Relaxed crystal structures

Ir5Ge3 (I4/mcm), relaxed in r2SCAN:
{"group": "I4/mcm", "cell": {"a": 9.184, "c": 5.691}, "sites": [["Ir", "4b", 0, 0.5, 0.25], ["Ir", "16k", 0.0651, 0.2176, 0], ["Ge", "4a", 0, 0, 0.25], ["Ge", "8h", 0.1658, 0.6658, 0]]}

Re5Ge3 (I4/mcm), relaxed in r2SCAN:
{"group": "I4/mcm", "cell": {"a": 9.532, "c": 5.155}, "sites": [["Re", "4b", 0, 0.5, 0.25], ["Re", "16k", 0.0624, 0.2353, 0], ["Ge", "4a", 0, 0, 0.25], ["Ge", "8h", 0.1784, 0.6784, 0]]}

Ir5Ge2B (I4/mcm), relaxed in r2SCAN:
{"group": "I4/mcm", "cell": {"a": 9.151, "c": 5.229}, "sites": [["Ir", "4b", 0, 0.5, 0.25], ["Ir", "16k", 0.067, 0.1999, 0], ["B", "4a", 0, 0, 0.25], ["Ge", "8h", 0.1637, 0.6637, 0]]}

Pt3Ge (I4/mcm), relaxed in r2SCAN:
{"group": "I4/mcm", "cell": {"a": 9.876, "c": 5.189}, "sites": [["Ge", "4b", 0, 0.5, 0.25], ["Pt", "16k", 0.0843, 0.206, 0], ["Ge", "4a", 0, 0, 0.25], ["Pt", "8h", 0.1461, 0.6461, 0]]}

VW4Ge3 (I4/mcm), relaxed in r2SCAN:
{"group": "I4/mcm", "cell": {"a": 9.824, "c": 4.882}, "sites": [["V", "4b", 0, 0.5, 0.25], ["W", "16k", 0.0787, 0.231, 0], ["Ge", "4a", 0, 0, 0.25], ["Ge", "8h", 0.1627, 0.6627, 0]]}

VW4Ge2Si (I4/mcm), relaxed in r2SCAN:
{"group": "I4/mcm", "cell": {"a": 9.736, "c": 4.853}, "sites": [["V", "4b", 0, 0.5, 0.25], ["W", "16k", 0.0773, 0.2236, 0], ["Si", "4a", 0, 0, 0.25], ["Ge", "8h", 0.1625, 0.6625, 0]]}

VW4Ge2Si (I4/mcm), relaxed in PBEsol:
{"group": "I4/mcm", "cell": {"a": 9.71, "c": 4.834}, "sites": [["V", "4b", 0, 0.5, 0.25], ["W", "16k", 0.0771, 0.2241, 0], ["Si", "4a", 0, 0, 0.25], ["Ge", "8h", 0.1627, 0.6627, 0]]}

Mo5PtGe2 (I4/mcm), relaxed in r2SCAN:
{"group": "I4/mcm", "cell": {"a": 9.905, "c": 5.005}, "sites": [["Mo", "4b", 0, 0.5, 0.25], ["Mo", "16k", 0.0725, 0.2359, 0], ["Pt", "4a", 0, 0, 0.25], ["Ge", "8h", 0.1712, 0.6712, 0]]}

Mo4CrGe3 (I4/mcm), relaxed in r2SCAN:
{"group": "I4/mcm", "cell": {"a": 9.807, "c": 4.899}, "sites": [["Cr", "4b", 0, 0.5, 0.25], ["Mo", "16k", 0.0799, 0.2304, 0], ["Ge", "4a", 0, 0, 0.25], ["Ge", "8h", 0.1621, 0.6621, 0]]}

Mo4NiGe3 (I4/mcm), relaxed in r2SCAN:
{"group": "I4/mcm", "cell": {"a": 9.686, "c": 4.906}, "sites": [["Ni", "4b", 0, 0.5, 0.25], ["Mo", "16k", 0.0848, 0.2282, 0], ["Ge", "4a", 0, 0, 0.25], ["Ge", "8h", 0.1523, 0.6523, 0]]}
